Relaxed structures from a DFT study of interstitial N at the 1/2⟨111⟩ screw dislocation in W (Im-3m)

They can include metastable forms and reference structures, such as a clean host or a free molecule. Learned potentials proposed many of the starting structures, and made any amorphous part.

The defect in the dipole's cell (NW693), relaxed in PBEsol with the first 495 atoms held:
694
Lattice="27.0911 -24.573 1.3645 27.0911 24.573 -1.3645 0 0 8.1959" pbc="T T T"
W 27.739 21.22 -1.048
W 14.846 12.286 -0.56
W 38.057 12.286 -0.622
W 18.725 10.058 -0.394
W 34.188 10.056 -0.444
W 18.725 14.513 -0.394
W 34.188 14.516 -0.444
W 18.73 5.598 -0.292
W 22.596 7.825 -0.271
W 30.321 7.82 -0.297
W 26.46 10.053 -0.285
W 22.595 12.285 -0.315
W 30.324 12.285 -0.341
W 26.46 14.517 -0.285
W 22.596 16.746 -0.27
W 30.321 16.75 -0.297
W 26.457 5.587 -0.202
W 26.457 18.983 -0.201
W 30.312 21.222 -0.164
W 18.73 1.13 -0.056
W 9.648 3.382 -0.082
W 22.593 3.359 -0.137
W 26.447 1.117 -0.048
W 26.448 23.455 -0.047
W 9.663 7.834 0.073
W 18.719 -3.354 0.215
W 14.889 -1.138 0.218
W 13.558 5.616 0.33
W 13.552 10.061 0.293
W 4.501 -1.111 0.377
W 50.966 -1.122 0.412
W 36.767 14.515 0.355
W 14.84 -5.6 0.491
W 8.349 1.134 0.536
W 17.436 7.83 0.506
W 17.432 12.285 0.46
W 32.9 12.285 0.502
W 32.897 16.749 0.546
W 4.494 3.365 0.618
W 21.306 10.056 0.584
W 29.036 10.053 0.603
W 25.172 12.285 0.616
W 21.306 14.514 0.584
W 29.035 14.518 0.603
W 13.577 1.143 0.677
W 17.444 3.369 0.681
W 21.307 5.595 0.679
W 29.031 5.586 0.688
W 25.172 7.822 0.658
W 25.172 16.748 0.659
W 29.031 18.985 0.689
W 10.966 -7.831 0.756
W 10.956 -3.378 0.835
W 25.167 3.355 0.781
W 25.166 21.217 0.783
W 21.302 1.125 0.865
W 8.365 5.604 0.854
W 7.092 -5.594 1.009
W 29.011 -3.359 1.044
W 17.446 -1.116 1.026
W 25.157 -1.118 0.955
W 25.147 -18.984 1.107
W 25.147 -5.588 1.108
W 21.292 -3.351 1.072
W 12.257 3.415 1.137
W 12.257 7.837 1.137
W 32.874 -18.973 1.198
W 21.283 -16.751 1.203
W 29.008 -16.746 1.177
W 25.144 -14.517 1.191
W 21.28 -12.286 1.248
W 29.009 -12.286 1.222
W 25.144 -10.054 1.192
W 21.283 -7.821 1.204
W 29.009 -7.825 1.177
W 7.067 -1.116 1.246
W 32.879 -14.514 1.3
W 32.879 -10.059 1.301
W 17.422 -5.593 1.263
W 16.141 10.059 1.327
W 35.477 12.286 1.317
W 17.416 -14.516 1.35
W 17.416 -10.056 1.35
W 13.556 -3.378 1.437
W 3.211 1.126 1.408
W 16.149 5.603 1.419
W 35.476 16.746 1.351
W 13.547 -12.287 1.528
W 36.758 -12.287 1.467
W 13.547 -7.831 1.515
W 20.017 7.828 1.501
W 23.884 10.054 1.53
W 31.611 10.053 1.461
W 20.015 12.285 1.454
W 27.748 12.285 1.518
W 23.884 14.516 1.531
W 31.611 14.518 1.461
W 10.935 1.141 1.594
W 7.069 3.37 1.591
W 23.882 5.591 1.617
W 27.747 7.82 1.56
W 27.747 16.75 1.561
W 23.882 18.98 1.618
W 31.605 18.983 1.552
W 16.163 1.133 1.737
W 20.019 3.365 1.655
W 27.739 3.351 1.683
W 27.739 21.22 1.684
W 9.673 -5.6 1.781
W 23.876 1.121 1.778
W 27.728 -23.452 1.859
W 20.012 -1.111 1.896
W 27.729 -1.121 1.861
W 10.956 5.617 1.943
W 23.865 -21.221 1.955
W 27.721 -18.98 2.021
W 27.722 -5.591 2.021
W 23.865 -3.352 1.955
W 23.857 -16.751 2.078
W 31.587 -16.744 2.137
W 27.72 -14.516 2.108
W 23.856 -12.286 2.12
W 27.72 -10.055 2.108
W 23.857 -7.821 2.079
W 31.587 -7.828 2.138
W 19.999 -5.588 2.088
W 5.793 -3.355 2.058
W 16.145 -3.365 2.138
W 9.624 -1.138 2.056
W 38.057 12.286 2.11
W 19.993 -14.518 2.177
W 31.589 -12.286 2.185
W 19.993 -10.054 2.177
W 1.929 -1.114 2.218
W 14.85 7.834 2.201
W 14.846 12.286 2.172
W 35.463 -14.513 2.311
W 16.127 -12.286 2.321
W 16.128 -7.826 2.288
W 5.783 1.13 2.329
W 52.247 1.117 2.321
W 18.725 10.058 2.338
W 34.188 10.056 2.288
W 18.725 14.513 2.338
W 34.188 14.516 2.288
W 14.865 3.382 2.354
W 18.73 5.598 2.44
W 30.321 7.82 2.435
W 26.46 10.053 2.447
W 22.595 12.285 2.417
W 30.324 12.285 2.391
W 26.46 14.517 2.447
W 30.321 16.75 2.435
W 39.348 -12.287 2.501
W 12.256 -10.059 2.502
W 12.257 -5.603 2.502
W 12.258 -1.144 2.499
W 26.457 5.587 2.53
W 22.596 7.825 2.461
W 22.596 16.746 2.462
W 26.457 18.983 2.531
W 9.648 3.382 2.65
W 22.593 3.359 2.595
W 30.312 21.222 2.568
W 18.73 1.13 2.676
W 26.447 1.117 2.684
W 26.448 23.455 2.685
W 22.584 -1.114 2.787
W 9.663 7.834 2.805
W 26.437 -21.217 2.856
W 8.368 -3.366 2.867
W 18.719 -3.354 2.947
W 26.438 -3.355 2.857
W 22.573 -18.986 2.95
W 30.297 -18.976 2.959
W 26.432 -16.749 2.979
W 22.568 -14.518 3.035
W 26.432 -12.285 3.023
W 22.568 -10.053 3.035
W 26.432 -7.823 2.98
W 22.573 -5.587 2.95
W 30.297 -5.596 2.959
W 14.889 -1.138 2.95
W 13.552 10.061 3.025
W 34.168 -16.743 3.132
W 30.298 -14.515 3.054
W 18.704 -12.286 3.137
W 30.298 -10.057 3.055
W 18.707 -7.823 3.093
W 4.501 -1.111 3.109
W 50.966 -1.122 3.144
W 13.558 5.616 3.062
W 36.767 14.515 3.087
W 34.172 -12.286 3.178
W 14.84 -5.6 3.223
W 17.436 7.83 3.238
W 17.432 12.285 3.192
W 32.9 12.285 3.234
W 38.052 -14.512 3.345
W 14.837 -10.058 3.283
W 8.349 1.134 3.268
W 21.306 10.056 3.316
W 29.036 10.053 3.335
W 25.172 12.285 3.348
W 21.306 14.514 3.316
W 29.035 14.518 3.335
W 32.897 16.749 3.278
W 13.577 1.143 3.409
W 4.494 3.365 3.35
W 17.444 3.369 3.413
W 21.307 5.595 3.411
W 29.031 5.586 3.42
W 25.172 7.822 3.39
W 25.172 16.748 3.391
W 29.031 18.985 3.421
W 10.966 -7.831 3.488
W 25.167 3.355 3.513
W 25.166 21.217 3.515
W 10.956 -3.378 3.567
W 21.302 1.125 3.597
W 8.365 5.604 3.586
W 7.092 -5.594 3.741
W 25.157 -1.118 3.687
W 29.011 -21.213 3.774
W 25.147 -18.984 3.839
W 25.147 -5.588 3.84
W 21.292 -3.351 3.804
W 29.011 -3.359 3.776
W 17.446 -1.116 3.758
W 32.874 -18.973 3.93
W 21.283 -16.751 3.935
W 29.008 -16.746 3.909
W 25.144 -14.517 3.923
W 25.144 -10.054 3.924
W 21.283 -7.821 3.936
W 29.009 -7.825 3.909
W 12.257 3.415 3.869
W 12.257 7.837 3.869
W 32.879 -14.514 4.032
W 21.28 -12.286 3.98
W 29.009 -12.286 3.954
W 32.879 -10.059 4.033
W 17.422 -5.593 3.995
W 7.067 -1.116 3.978
W 35.477 12.286 4.049
W 17.416 -14.516 4.082
W 17.416 -10.056 4.082
W 3.211 1.126 4.14
W 16.141 10.059 4.059
W 35.476 16.746 4.083
W 36.758 -12.287 4.199
W 13.547 -7.831 4.247
W 13.556 -3.378 4.169
W 16.149 5.603 4.151
W 20.017 7.828 4.233
W 31.611 10.053 4.193
W 20.015 12.285 4.186
W 31.611 14.518 4.193
W 13.547 -12.287 4.26
W 10.935 1.141 4.326
W 7.069 3.37 4.323
W 23.882 5.591 4.349
W 27.747 7.82 4.292
W 23.884 10.054 4.262
W 27.748 12.285 4.25
W 23.884 14.516 4.263
W 27.747 16.75 4.293
W 31.605 18.983 4.283
W 20.019 3.365 4.387
W 27.739 3.351 4.415
W 23.882 18.98 4.35
W 27.739 21.22 4.416
W 9.673 -5.6 4.513
W 16.163 1.133 4.469
W 23.876 1.121 4.51
W 27.728 -23.452 4.591
W 20.012 -1.111 4.628
W 27.729 -1.121 4.593
W 23.865 -21.221 4.687
W 23.865 -3.352 4.687
W 10.956 5.617 4.675
W 27.721 -18.98 4.753
W 23.857 -16.751 4.81
W 27.72 -14.516 4.84
W 27.72 -10.055 4.84
W 23.857 -7.821 4.811
W 19.999 -5.588 4.82
W 27.722 -5.591 4.753
W 5.793 -3.355 4.79
W 9.624 -1.138 4.788
W 38.057 12.286 4.842
W 31.587 -16.744 4.869
W 19.993 -14.518 4.909
W 23.856 -12.286 4.852
W 31.589 -12.286 4.917
W 19.993 -10.054 4.909
W 31.587 -7.828 4.87
W 16.145 -3.365 4.87
W 14.85 7.834 4.933
W 14.846 12.286 4.904
W 35.463 -14.513 5.043
W 16.128 -7.827 5.02
W 1.929 -1.114 4.95
W 34.188 10.056 5.02
W 34.188 14.516 5.02
W 16.127 -12.286 5.053
W 5.783 1.13 5.061
W 52.247 1.117 5.053
W 14.865 3.382 5.086
W 18.725 10.058 5.07
W 22.595 12.285 5.149
W 30.324 12.285 5.123
W 18.725 14.513 5.07
W 39.348 -12.287 5.233
W 12.256 -10.059 5.234
W 12.257 -5.603 5.234
W 12.258 -1.144 5.231
W 18.73 5.598 5.172
W 22.596 7.825 5.193
W 30.321 7.82 5.167
W 26.46 10.053 5.179
W 26.46 14.517 5.179
W 22.596 16.746 5.194
W 30.321 16.75 5.167
W 22.593 3.359 5.327
W 26.457 5.587 5.262
W 26.457 18.983 5.263
W 30.312 21.222 5.3
W 18.73 1.13 5.408
W 26.447 1.117 5.416
W 9.648 3.382 5.382
W 26.448 23.455 5.417
W 22.584 -1.114 5.519
W 9.663 7.834 5.537
W 26.437 -21.217 5.588
W 8.368 -3.366 5.599
W 26.438 -3.355 5.589
W 22.573 -18.986 5.682
W 30.297 -18.976 5.691
W 26.432 -16.749 5.711
W 26.432 -7.823 5.712
W 22.573 -5.587 5.682
W 30.297 -5.596 5.691
W 18.719 -3.354 5.679
W 14.889 -1.138 5.682
W 22.568 -14.518 5.767
W 30.298 -14.515 5.786
W 26.432 -12.285 5.755
W 22.568 -10.053 5.767
W 30.298 -10.057 5.786
W 18.707 -7.823 5.825
W 4.501 -1.111 5.841
W 13.558 5.616 5.794
W 13.552 10.061 5.757
W 36.767 14.515 5.819
W 34.168 -16.743 5.864
W 18.704 -12.286 5.869
W 34.172 -12.286 5.91
W 50.966 -1.122 5.876
W 17.432 12.285 5.924
W 14.837 -10.058 6.015
W 14.84 -5.6 5.955
W 8.349 1.134 6
W 17.436 7.83 5.97
W 21.306 10.056 6.048
W 32.9 12.285 5.966
W 21.306 14.514 6.048
W 32.897 16.749 6.01
W 38.052 -14.512 6.077
W 13.577 1.143 6.141
W 4.494 3.365 6.082
W 17.444 3.369 6.145
W 21.307 5.595 6.143
W 25.172 7.822 6.122
W 29.036 10.053 6.067
W 25.172 12.285 6.08
W 29.035 14.518 6.067
W 25.172 16.748 6.123
W 10.966 -7.831 6.22
W 25.167 3.355 6.245
W 29.031 5.586 6.152
W 29.031 18.985 6.153
W 25.166 21.217 6.247
W 10.956 -3.378 6.299
W 21.302 1.125 6.329
W 8.365 5.604 6.318
W 25.157 -1.118 6.419
W 29.011 -21.213 6.506
W 7.092 -5.594 6.473
W 21.292 -3.351 6.536
W 29.011 -3.359 6.508
W 17.446 -1.116 6.49
W 25.147 -18.984 6.571
W 29.008 -16.746 6.641
W 29.009 -7.825 6.641
W 25.147 -5.588 6.572
W 12.257 3.415 6.601
W 12.257 7.837 6.601
W 32.874 -18.973 6.662
W 21.283 -16.751 6.667
W 25.144 -14.517 6.655
W 21.28 -12.286 6.712
W 29.009 -12.286 6.686
W 25.144 -10.054 6.655
W 21.283 -7.821 6.668
W 17.422 -5.593 6.727
W 7.067 -1.116 6.71
W 17.416 -14.516 6.814
W 32.879 -14.514 6.764
W 17.416 -10.056 6.814
W 32.879 -10.059 6.765
W 16.141 10.059 6.791
W 35.477 12.286 6.781
W 35.476 16.746 6.815
W 36.758 -12.287 6.931
W 13.556 -3.378 6.901
W 3.211 1.126 6.872
W 16.149 5.603 6.883
W 31.611 10.053 6.925
W 20.015 12.285 6.918
W 31.611 14.518 6.926
W 13.547 -12.287 6.992
W 13.547 -7.831 6.979
W 20.017 7.828 6.965
W 27.747 7.82 7.024
W 23.884 10.054 6.994
W 27.748 12.285 6.982
W 23.884 14.516 6.995
W 27.747 16.75 7.025
W 31.605 18.983 7.016
W 10.935 1.141 7.058
W 7.069 3.37 7.055
W 20.019 3.365 7.119
W 27.739 3.351 7.147
W 23.882 5.591 7.081
W 23.882 18.98 7.082
W 9.673 -5.6 7.245
W 16.163 1.133 7.201
W 23.876 1.121 7.242
W 27.728 -23.452 7.323
W 27.729 -1.121 7.325
W 23.865 -21.221 7.419
W 23.865 -3.352 7.419
W 20.012 -1.111 7.36
W 10.956 5.617 7.407
W 27.721 -18.98 7.485
W 23.857 -16.751 7.542
W 23.857 -7.821 7.543
W 27.722 -5.591 7.485
W 5.793 -3.355 7.522
W 9.624 -1.138 7.52
W 31.587 -16.744 7.601
W 19.993 -14.518 7.641
W 27.72 -14.516 7.572
W 23.856 -12.286 7.584
W 31.589 -12.286 7.649
W 19.993 -10.054 7.641
W 27.72 -10.055 7.572
W 31.587 -7.828 7.602
W 19.999 -5.588 7.552
W 16.145 -3.365 7.602
W 1.929 -1.114 7.682
W 14.85 7.834 7.665
W 35.463 -14.513 7.775
W 16.127 -12.286 7.785
W 16.128 -7.827 7.752
W 5.783 1.13 7.793
W 52.247 1.117 7.785
W 14.865 3.382 7.819
W 39.348 -12.287 7.966
W 12.256 -10.059 7.966
W 12.257 -5.603 7.966
W 12.258 -1.144 7.963
W 26.437 -21.217 8.32
W 8.368 -3.366 8.331
W 26.438 -3.355 8.321
W 22.584 -1.114 8.251
W 22.573 -18.986 8.414
W 30.297 -18.976 8.423
W 26.432 -16.749 8.443
W 26.432 -7.823 8.444
W 22.573 -5.587 8.414
W 30.297 -5.596 8.423
W 22.568 -14.518 8.499
W 30.298 -14.515 8.518
W 26.432 -12.285 8.487
W 22.568 -10.053 8.499
W 30.298 -10.057 8.519
W 34.168 -16.743 8.596
W 18.704 -12.286 8.601
W 34.172 -12.286 8.642
W 18.707 -7.823 8.557
W 14.837 -10.058 8.748
W 38.052 -14.512 8.809
W 29.011 -21.213 9.238
W 34.168 5.596 -0.297
W 30.307 3.349 -0.143
W 44.518 5.594 -0.129
W 34.147 1.108 -0.035
W 30.301 -1.128 0.062
W 40.637 3.369 0.149
W 47.115 -3.371 0.239
W 43.252 -1.154 0.183
W 40.637 7.832 0.176
W 34.164 -3.369 0.26
W 38.037 -1.146 0.351
N 39.805 -0.115 0.409
W 36.767 10.059 0.371
W 47.105 1.104 0.469
W 36.74 5.615 0.512
W 38.051 -10.063 0.61
W 38.044 -5.618 0.568
W 32.892 7.824 0.565
W 32.873 3.349 0.749
W 43.255 3.368 0.689
W 47.092 5.588 0.704
W 21.309 18.973 0.659
W 41.938 -7.841 0.808
W 41.951 -3.395 0.875
W 29.018 1.111 0.866
W 36.686 1.138 0.869
W 43.218 7.827 0.923
W 45.824 -5.608 1.031
W 32.874 -1.135 1.011
W 32.877 -5.599 1.211
W 49.687 -3.363 1.21
W 45.831 -1.14 1.216
W 39.34 5.61 1.219
W 39.348 10.061 1.153
W 36.747 -3.383 1.316
W 42.029 1.125 1.276
W 16.14 14.509 1.318
W 36.754 -7.836 1.437
W 49.676 1.111 1.399
W 35.47 7.832 1.389
W 45.816 3.347 1.523
W 20.019 16.74 1.487
W 40.641 -10.063 1.649
W 35.43 3.368 1.616
W 31.598 5.588 1.576
W 40.647 -5.621 1.657
W 44.527 -7.838 1.846
W 31.587 1.107 1.784
W 39.226 1.167 1.826
W 40.735 -1.216 1.852
W 41.932 5.605 1.867
W 41.928 10.059 1.926
W 31.586 -3.366 2.002
W 44.54 -3.381 1.959
W 35.459 -1.136 1.988
W 35.459 -5.606 2.233
W 48.397 -1.131 2.189
W 38.055 7.835 2.17
W 35.464 -10.06 2.311
W 44.541 1.097 2.252
W 48.385 3.348 2.412
W 37.981 3.414 2.422
W 34.167 5.596 2.434
W 39.345 -7.84 2.487
W 39.352 -3.395 2.461
W 30.307 3.348 2.589
W 44.516 5.593 2.602
W 43.24 -5.616 2.727
W 34.155 1.106 2.697
W 30.301 -1.128 2.794
W 43.276 -1.169 2.925
W 40.64 3.374 2.87
W 40.637 7.833 2.908
W 34.164 -3.369 2.992
W 47.116 -3.372 2.97
W 18.707 -16.75 3.087
W 34.168 -7.831 3.137
W 38.04 -1.163 3.103
W 36.767 10.059 3.104
W 47.108 1.105 3.201
W 36.74 5.618 3.246
W 38.051 -10.063 3.342
W 38.048 -5.613 3.298
W 32.892 7.825 3.298
W 43.249 3.363 3.428
W 47.091 5.587 3.436
W 21.309 18.973 3.391
W 41.939 -7.841 3.54
W 32.874 3.35 3.481
W 41.969 -3.414 3.626
W 29.017 1.111 3.598
W 36.71 1.118 3.611
W 32.875 -1.134 3.74
W 43.218 7.827 3.657
W 45.824 -5.607 3.763
W 32.876 -5.599 3.943
W 49.686 -3.363 3.943
W 39.348 10.061 3.885
W 36.747 -3.379 4.047
W 45.832 -1.139 3.95
W 41.97 1.082 3.978
W 39.34 5.614 3.953
W 49.675 1.111 4.132
W 35.47 7.832 4.123
W 16.14 14.509 4.051
W 36.755 -7.836 4.169
W 20.019 16.74 4.22
W 45.816 3.348 4.255
W 35.436 3.362 4.345
W 31.599 5.587 4.308
W 40.641 -10.064 4.38
W 40.646 -5.623 4.386
W 40.679 -1.195 4.508
W 31.588 1.108 4.515
W 39.285 1.144 4.493
W 44.528 -7.838 4.576
W 41.933 5.604 4.594
W 31.586 -3.366 4.733
W 44.546 -3.386 4.691
W 35.445 -1.138 4.719
W 41.928 10.058 4.659
W 48.397 -1.132 4.922
W 38.056 7.834 4.902
W 35.463 -10.06 5.043
W 35.461 -5.602 4.964
W 44.542 1.095 4.984
W 48.383 3.348 5.144
W 37.996 3.394 5.142
W 39.345 -7.84 5.218
W 39.348 -3.403 5.192
W 34.169 5.594 5.166
W 30.307 3.348 5.321
W 44.518 5.592 5.334
W 34.148 1.109 5.428
W 43.245 -5.625 5.46
W 30.301 -1.128 5.526
W 40.641 3.375 5.607
W 40.637 7.833 5.641
W 34.164 -3.369 5.724
W 47.115 -3.372 5.704
W 43.258 -1.16 5.653
W 18.706 -16.75 5.818
W 38.025 -1.151 5.804
W 36.767 10.059 5.836
W 34.169 -7.831 5.87
W 47.106 1.104 5.932
W 38.046 -5.612 6.03
W 36.744 5.606 5.978
W 32.893 7.824 6.03
W 38.051 -10.062 6.074
W 21.31 18.973 6.124
W 32.874 3.35 6.213
W 43.255 3.364 6.156
W 47.092 5.587 6.168
W 41.939 -7.844 6.272
W 41.967 -3.424 6.339
W 29.018 1.111 6.33
W 36.698 1.124 6.333
W 43.219 7.826 6.389
W 45.824 -5.608 6.495
W 32.871 -1.133 6.472
W 39.348 10.06 6.617
W 32.877 -5.599 6.675
W 49.686 -3.363 6.675
W 45.827 -1.142 6.679
W 41.969 1.097 6.682
W 39.338 5.609 6.683
W 36.75 -3.371 6.778
W 16.14 14.509 6.783
W 36.754 -7.835 6.9
W 49.675 1.111 6.864
W 35.469 7.832 6.853
W 45.816 3.347 6.988
W 31.599 5.587 7.04
W 20.019 16.74 6.952
W 40.642 -10.065 7.113
W 40.646 -5.63 7.116
W 39.22 1.198 7.148
W 35.434 3.366 7.074
W 40.663 -1.235 7.176
W 31.586 1.108 7.248
W 44.528 -7.839 7.311
W 41.929 5.6 7.327
W 44.54 -3.382 7.424
W 41.928 10.059 7.39
W 31.586 -3.365 7.466
W 35.441 -1.136 7.452
W 38.054 7.834 7.634
W 35.458 -5.602 7.695
W 48.397 -1.131 7.653
W 44.545 1.094 7.714
W 35.463 -10.06 7.775
W 39.342 -3.439 7.919
W 48.383 3.347 7.876
W 37.99 3.396 7.887
W 39.344 -7.842 7.951
W 43.241 -5.618 8.194
W 18.706 -16.75 8.55
W 34.168 -7.832 8.601

The defect in the perfect supercell (NW216), relaxed in PBEsol with the first 24 atoms held:
217
Lattice="20.6059 0 -0.9107 11.5908 20.0759 0 0 0 8.1959" pbc="T T T"
W 7.727 13.384 0
W 27.045 15.615 0
W 23.182 17.845 0
W 10.303 0 0.911
W 10.303 13.384 0.911
W 9.015 11.153 1.821
W 24.47 15.615 1.821
W 20.606 17.845 1.821
W 7.727 13.384 2.732
W 27.045 15.615 2.732
W 23.182 17.845 2.732
W 10.303 0 3.643
W 10.303 13.384 3.643
W 9.015 11.153 4.553
W 24.47 15.615 4.553
W 20.606 17.845 4.553
W 7.727 13.384 5.464
W 27.045 15.615 5.464
W 23.182 17.845 5.464
W 10.303 0 6.375
W 10.303 13.384 6.375
W 9.015 11.153 7.285
W 24.47 15.615 7.285
W 20.606 17.845 7.285
W 24.465 6.689 -0.907
W 20.747 4.217 -0.71
W 19.327 6.679 -0.058
W 15.454 0 0.008
W 3.887 2.21 0.023
W 11.594 2.231 0.001
W 19.313 2.18 0.043
W 7.731 4.46 0.006
W 15.465 4.466 -0.01
W 11.588 6.692 -0.006
W 7.724 8.922 0
W 15.44 8.937 -0.018
W 23.172 8.914 -0.012
W 11.585 11.155 -0.006
W 19.314 11.169 -0.018
W 15.449 13.393 -0.009
W 23.184 13.385 -0.007
W 11.588 15.611 0.005
W 19.32 15.618 -0.004
W 15.46 17.836 0.007
W 11.597 20.048 0.024
W 19.323 20.074 0.005
W 6.452 2.225 0.923
W 14.171 2.233 0.91
W 18.034 4.447 0.921
W 10.305 4.461 0.911
W 6.44 6.69 0.917
W 14.164 6.695 0.894
W 21.904 6.679 0.92
W 10.298 8.923 0.906
W 18.026 8.931 0.88
W 6.438 11.152 0.908
W 14.158 11.16 0.9
W 21.894 11.157 0.892
W 18.029 13.394 0.9
W 25.758 13.384 0.907
W 14.164 15.614 0.913
W 21.895 15.617 0.907
W 10.301 17.834 0.922
W 18.035 17.842 0.914
W 25.757 17.846 0.914
W 14.18 20.053 0.931
W 29.614 20.063 0.932
W 2.626 4.439 0.954
W 12.88 0.001 1.824
W 9.021 2.231 1.826
W 16.744 2.228 1.835
W 5.169 4.458 1.84
W 12.882 4.463 1.815
W 9.012 6.692 1.822
W 16.737 6.702 1.782
W 5.148 8.919 1.819
W 12.868 8.926 1.809
W 20.602 8.93 1.783
W 16.729 11.176 1.797
W 24.469 11.15 1.813
W 12.875 13.386 1.819
W 20.609 13.391 1.809
W 9.013 15.612 1.825
W 16.743 15.615 1.819
W 12.881 17.835 1.834
W 28.331 17.843 1.83
W 16.752 20.068 1.834
W 1.327 2.163 1.889
W 20.615 4.446 1.888
W 15.455 0.003 2.741
W 11.595 2.231 2.733
W 7.731 4.46 2.74
W 15.453 4.464 2.721
W 3.865 6.689 2.744
W 11.587 6.693 2.724
W 19.309 6.707 2.667
W 7.723 8.922 2.731
W 15.438 8.936 2.707
W 23.18 8.925 2.72
W 11.585 11.155 2.726
W 19.316 11.171 2.707
W 15.45 13.391 2.725
W 23.184 13.387 2.724
W 11.588 15.611 2.736
W 19.321 15.617 2.728
W 15.46 17.838 2.739
W 19.324 20.074 2.738
W 3.88 2.217 2.757
W 19.322 2.223 2.772
W 11.593 20.057 2.758
W 14.17 2.234 3.646
W 10.306 4.461 3.643
W 18.02 4.474 3.633
W 6.436 6.69 3.65
W 14.149 6.694 3.625
W 21.89 6.706 3.633
W 10.297 8.923 3.639
W 25.753 8.92 3.644
W 17.991 8.99 3.575
W 6.438 11.152 3.64
W 14.157 11.161 3.631
W 21.901 11.166 3.623
W 18.028 13.393 3.63
W 25.758 13.384 3.64
W 14.166 15.614 3.645
W 21.896 15.617 3.639
W 18.034 17.843 3.646
W 25.757 17.846 3.646
W 6.45 2.227 3.655
W 2.581 4.45 3.683
W 10.3 17.837 3.656
W 14.18 20.052 3.668
W 29.621 20.072 3.662
W 12.878 4.463 4.548
W 16.692 6.714 4.511
W 12.866 8.928 4.542
W 20.611 8.972 4.512
W 16.729 11.176 4.534
W 24.47 11.154 4.546
W 20.608 13.394 4.542
W 12.88 0.001 4.556
W 1.293 2.221 4.585
W 9.02 2.23 4.558
W 16.752 2.239 4.566
W 5.155 4.458 4.57
W 20.598 4.474 4.613
W 9.013 6.692 4.554
W 24.459 6.687 4.564
W 12.874 13.387 4.55
W 9.014 15.613 4.557
W 16.745 15.615 4.551
W 12.88 17.835 4.565
W 28.331 17.844 4.561
W 16.751 20.069 4.565
W 19.175 6.936 5.266
W 15.431 8.943 5.442
W 19.312 11.181 5.44
W 15.455 0.003 5.472
W 3.878 2.216 5.483
W 11.594 2.231 5.465
W 19.328 2.205 5.496
W 7.731 4.46 5.471
W 15.46 4.464 5.461
W 11.587 6.692 5.458
W 7.724 8.922 5.463
W 23.178 8.918 5.458
W 11.585 11.155 5.459
W 15.449 13.393 5.457
W 23.184 13.386 5.457
W 11.589 15.61 5.469
W 19.321 15.617 5.46
W 15.46 17.836 5.474
W 11.595 20.059 5.483
W 19.324 20.074 5.47
W 6.448 2.227 6.385
W 14.17 2.234 6.376
W 2.593 4.438 6.404
W 10.306 4.461 6.375
W 18.062 4.483 6.375
N 19.964 5.576 6.374
W 6.436 6.691 6.381
W 14.156 6.697 6.362
W 21.862 6.67 6.374
W 10.297 8.923 6.371
W 17.995 8.981 6.352
W 6.438 11.152 6.372
W 14.155 11.164 6.364
W 21.895 11.163 6.361
W 18.028 13.396 6.365
W 25.758 13.383 6.372
W 14.166 15.612 6.377
W 21.895 15.617 6.371
W 10.302 17.838 6.386
W 18.035 17.843 6.377
W 25.757 17.846 6.377
W 14.18 20.053 6.386
W 29.62 20.066 6.389
W 12.88 0.001 7.288
W 1.323 2.172 7.308
W 9.021 2.231 7.289
W 16.747 2.235 7.292
W 5.162 4.456 7.299
W 12.882 4.462 7.28
W 9.013 6.692 7.285
W 16.725 6.715 7.256
W 5.148 8.92 7.285
W 12.87 8.926 7.275
W 20.596 8.948 7.254
W 16.729 11.175 7.275
W 24.469 11.151 7.278
W 12.874 13.386 7.284
W 20.608 13.391 7.275
W 9.014 15.612 7.289
W 16.743 15.616 7.284
W 12.881 17.833 7.295
W 28.331 17.844 7.292
W 16.754 20.065 7.296
